Relaxed surfaces of Pt3Ir2P10 (P21/c)

Miller indices refer to the conventional cell with roughly a = 14.0 Å, b = 5.8 Å, c = 5.8 Å, beta = 95.7°. A slab's termination, or an adsorbate's site, needn't be the most stable one. Unless it was free, the lattice is the bulk crystal's, which may come from another functional.

A (100) slab (4 Ir, 20 P and 6 Pt atoms), relaxed in r2SCAN with the first 8 atoms held:
30
Lattice="5.7544 0 0 0 5.7621 0 0 0 26.6916" pbc="T T F"
P 1.315 3.517 11.274
P 4.192 5.126 11.274
P 1.328 0.639 12.879
P 4.205 2.242 12.879
Pt 0.69 2.883 13.5
Pt 3.567 5.76 13.5
P 2.947 3.506 14.139
P 0.07 5.137 14.139
P 1.516 0.695 7.244
P 4.393 2.186 7.244
Pt 3.644 0.044 7.939
Pt 0.766 2.837 7.939
P 3.027 3.511 8.348
P 0.15 5.132 8.348
P 2.918 0.637 10.037
P 0.041 2.244 10.037
Pt 3.562 2.892 10.644
Pt 0.685 5.751 10.644
P 2.896 0.668 15.738
P 0.019 2.213 15.738
Ir 0.672 0.004 16.371
Ir 3.55 2.877 16.371
P 1.376 3.607 16.752
P 4.254 5.036 16.752
P 1.288 0.735 18.639
P 4.165 2.146 18.639
Ir 1.971 2.939 18.806
Ir 4.849 5.705 18.806
P 5.637 3.577 19.362
P 2.76 5.066 19.362

A (100) slab (4 Ir, 20 P and 6 Pt atoms), relaxed in r2SCAN:
30
Lattice="5.7544 0 0 0 5.7621 0 0 0 26.6057" pbc="T T F"
P 2.821 0.745 7.266
P 5.698 2.136 7.266
Ir 0.715 0.031 7.715
Ir 3.592 2.85 7.715
P 1.373 3.558 8.126
P 4.25 5.085 8.126
P 1.309 0.625 9.831
P 4.186 2.256 9.831
Pt 3.556 0.005 10.448
Pt 0.679 2.877 10.448
P 2.915 3.531 11.066
P 0.037 5.112 11.066
P 2.925 0.634 12.687
P 0.048 2.247 12.687
Pt 0.681 0 13.303
Pt 3.559 2.881 13.303
P 1.315 3.516 13.919
P 4.192 5.128 13.919
P 1.325 0.65 15.54
P 4.203 2.231 15.54
Pt 0.684 2.886 16.158
Pt 3.562 5.758 16.158
P 2.931 3.506 16.775
P 0.054 5.137 16.775
P 2.867 0.677 18.479
P 5.744 2.204 18.479
Ir 3.525 2.912 18.89
Ir 0.648 5.731 18.89
P 1.42 3.626 19.34
P 4.297 5.017 19.34

A (010) slab (8 Ir, 40 P and 12 Pt atoms), relaxed in r2SCAN:
60
Lattice="5.7544 0 0 1.3629 13.9731 0 0 0 24.4051" pbc="T T F"
P 4.258 0.823 7.065
P 5.784 3.394 7.284
P 4.248 6.257 7.329
P 5.736 9.112 7.333
P 4.236 11.961 7.284
Ir 0.632 1.221 7.993
Pt 3.613 4.137 8.03
Pt 6.391 6.986 8.05
Ir 6.372 12.784 7.968
Pt 3.601 9.839 8.061
P 2.918 1.865 8.466
P 1.32 4.72 8.459
P 2.932 7.583 8.468
P 1.285 10.471 8.467
P 2.852 13.112 8.564
P 5.71 13.159 10.03
P 5.824 1.92 10.068
P 4.21 4.798 10.142
P 5.803 7.661 10.158
P 4.173 10.529 10.176
Ir 3.583 1.267 10.744
Pt 0.708 4.161 10.752
Pt 3.549 7.026 10.769
Pt 6.443 9.887 10.769
Ir 3.538 12.77 10.775
P 2.954 3.515 11.368
P 1.321 6.386 11.378
P 2.909 9.251 11.388
P 1.32 12.121 11.412
P 1.414 0.883 11.478
P 4.291 0.883 12.927
P 5.831 3.515 13.037
P 4.198 6.386 13.028
P 5.786 9.251 13.018
P 4.197 12.121 12.993
Pt 6.426 7.026 13.636
Pt 3.566 9.887 13.636
Ir 6.416 12.77 13.63
Ir 0.706 1.267 13.661
Pt 3.586 4.161 13.653
P 2.926 7.661 14.247
P 1.296 10.529 14.23
P 2.947 1.92 14.338
P 1.333 4.798 14.263
P 2.833 13.159 14.375
P 5.729 13.112 15.841
P 5.795 1.865 15.939
P 4.197 4.72 15.946
P 5.809 7.583 15.937
P 4.162 10.471 15.938
Pt 6.478 9.839 16.344
Ir 3.509 1.221 16.413
Pt 0.736 4.137 16.375
Pt 3.514 6.986 16.355
Ir 3.495 12.784 16.437
P 2.907 3.394 17.121
P 1.371 6.257 17.076
P 2.858 9.112 17.072
P 1.359 11.961 17.121
P 1.381 0.823 17.341

A (10-1) slab (16 Ir, 80 P and 24 Pt atoms), relaxed in r2SCAN:
120
Lattice="5.7621 0 0 0 29.2938 0 0 0 25.2994" pbc="T T F"
P 3.459 20.069 7.186
P 3.631 5.321 7.251
Pt 3.066 22.294 7.403
P 3.553 7.466 7.698
P 4.635 23.927 7.775
P 0.75 1.367 8.081
P 0.714 16.106 8.052
Pt 5.594 19.502 8.111
Pt 5.724 4.729 8.206
P 2.225 27.638 8.168
P 5.164 26.134 8.346
P 5.051 11.648 8.395
Ir 0.089 28.428 8.353
Ir 0.047 13.875 8.512
P 2.198 13.203 8.62
P 3.674 29.169 8.596
P 2.265 4.342 8.715
P 3.68 14.701 8.665
Ir 2.83 16.874 8.671
P 2.15 19.085 8.65
Ir 2.866 2.08 8.777
P 5.081 17.424 9.107
P 5.115 2.665 9.192
Pt 2.992 25.658 9.151
Pt 2.93 11.099 9.277
P 2.251 7.461 9.502
P 2.169 22.191 9.463
P 0.606 10.541 9.78
P 0.703 25.256 9.847
Pt 5.723 8.195 9.886
Pt 5.714 23.012 9.887
P 5.086 5.929 10.036
P 5.024 20.7 9.953
P 3.525 9.041 10.306
P 3.489 23.704 10.374
P 0.658 28.418 10.588
P 0.604 13.765 10.722
Pt 2.797 20.22 10.697
Pt 2.859 5.496 10.765
P 2.157 16.727 10.841
P 2.167 2.077 10.923
Ir 2.848 14.467 11.058
P 3.55 26.905 11.088
Ir 2.861 29.173 11.056
P 3.574 12.239 11.201
P 0.568 19.745 11.429
Ir 5.749 2.708 11.546
P 0.626 5.024 11.524
Ir 5.737 17.423 11.455
P 5.004 0.514 11.555
P 4.994 15.217 11.624
Pt 0.035 26.439 11.835
Pt 0.03 11.743 11.883
P 3.497 18.176 11.898
P 3.521 3.492 11.971
P 0.645 8.249 12.209
P 0.63 22.946 12.224
Pt 2.894 9.027 12.631
P 2.262 11.319 12.632
P 2.267 26.022 12.591
P 3.495 6.723 12.709
P 3.5 21.426 12.667
Pt 2.868 23.717 12.668
P 5.132 9.798 13.075
P 5.117 24.496 13.09
P 2.241 29.252 13.328
P 2.265 14.569 13.402
Pt 5.732 21.001 13.417
Pt 5.727 6.305 13.465
P 0.758 2.937 13.744
P 0.768 17.528 13.675
Ir 0.013 0.742 13.753
Ir 0.025 15.322 13.845
P 5.137 27.72 13.776
P 5.194 13 13.87
P 2.188 20.506 14.099
Ir 2.901 3.572 14.243
P 2.212 5.84 14.211
Ir 2.914 18.278 14.241
P 3.595 1.374 14.376
P 3.605 16.018 14.458
Pt 2.904 27.248 14.534
Pt 2.965 12.525 14.602
P 5.158 18.979 14.577
P 5.104 4.326 14.712
P 2.273 9.04 14.925
P 2.237 23.704 14.993
P 0.738 12.044 15.346
P 0.676 26.816 15.263
Pt 0.048 9.732 15.412
Pt 0.039 24.55 15.414
P 5.06 7.489 15.453
P 5.157 22.203 15.519
P 3.593 10.554 15.837
P 3.511 25.284 15.798
Pt 2.832 21.645 16.023
P 0.647 0.785 16.108
Pt 2.77 7.086 16.149
P 0.681 15.321 16.193
Ir 2.896 1.371 16.523
P 3.613 13.66 16.649
Ir 2.932 15.871 16.628
P 2.082 18.043 16.634
P 3.497 28.403 16.584
P 2.089 3.576 16.703
P 3.564 19.541 16.679
Ir 5.715 18.869 16.787
Ir 5.673 4.316 16.947
P 0.711 21.097 16.904
P 0.599 6.611 16.953
P 3.537 5.107 17.131
Pt 0.038 28.015 17.093
P 5.013 2.084 17.219
Pt 0.168 13.242 17.188
P 5.048 16.638 17.247
P 1.127 8.818 17.525
P 2.209 25.279 17.601
Pt 2.696 10.45 17.896
P 2.131 27.423 18.049
P 2.303 12.676 18.113

A (001) slab (8 Ir, 40 P and 12 Pt atoms), relaxed in r2SCAN:
60
Lattice="5.7621 0 0 0 14.0394 0 0 0 25.5451" pbc="T T F"
P 0.673 0.831 7.176
P 3.679 5.23 7.704
P 0.781 6.704 7.86
Ir 2.756 1.668 8.035
Pt 0.043 4.49 8.329
P 3.598 10.929 8.312
P 0.71 12.656 8.336
P 5.088 2.08 8.528
P 2.317 3.797 8.645
Pt 2.909 7.273 8.638
Pt 5.732 10.196 8.85
P 5.187 7.89 9.126
Ir 2.858 12.948 9.171
P 2.235 9.495 9.263
P 5.023 13.391 9.778
P 2.148 0.958 10.018
P 5.094 4.869 10.496
P 2.215 6.458 10.679
Ir 5.728 1.325 10.792
Pt 2.858 4.166 11.05
P 5.096 10.577 11.086
P 2.192 12.161 11.22
Pt 5.739 7.052 11.346
P 3.517 1.883 11.469
P 0.608 3.481 11.572
Pt 2.851 9.853 11.628
Ir 5.743 12.744 11.918
P 3.495 7.594 12.022
P 0.619 9.195 12.181
P 3.581 13.065 12.654
P 0.7 0.695 12.891
P 3.5 4.566 13.364
P 0.614 6.166 13.523
Ir 2.862 1.016 13.627
Pt 5.732 3.907 13.917
P 3.489 10.279 13.973
P 0.636 11.878 14.077
Pt 2.858 6.708 14.199
P 5.073 1.599 14.325
P 2.215 3.183 14.459
Pt 5.739 9.594 14.495
Ir 2.847 12.435 14.753
P 5.096 7.302 14.866
P 2.213 8.891 15.049
P 5.029 12.802 15.527
P 2.142 0.369 15.767
P 5.116 4.266 16.282
Ir 5.739 0.812 16.374
P 2.306 5.871 16.419
Pt 2.851 3.564 16.695
Pt 0.028 6.487 16.907
P 5.198 9.963 16.9
P 2.207 11.68 17.017
P 3.591 1.104 17.21
P 0.717 2.831 17.233
Pt 2.924 9.27 17.216
Ir 5.637 12.092 17.51
P 3.662 7.056 17.685
P 0.798 8.53 17.841
P 3.554 12.929 18.369
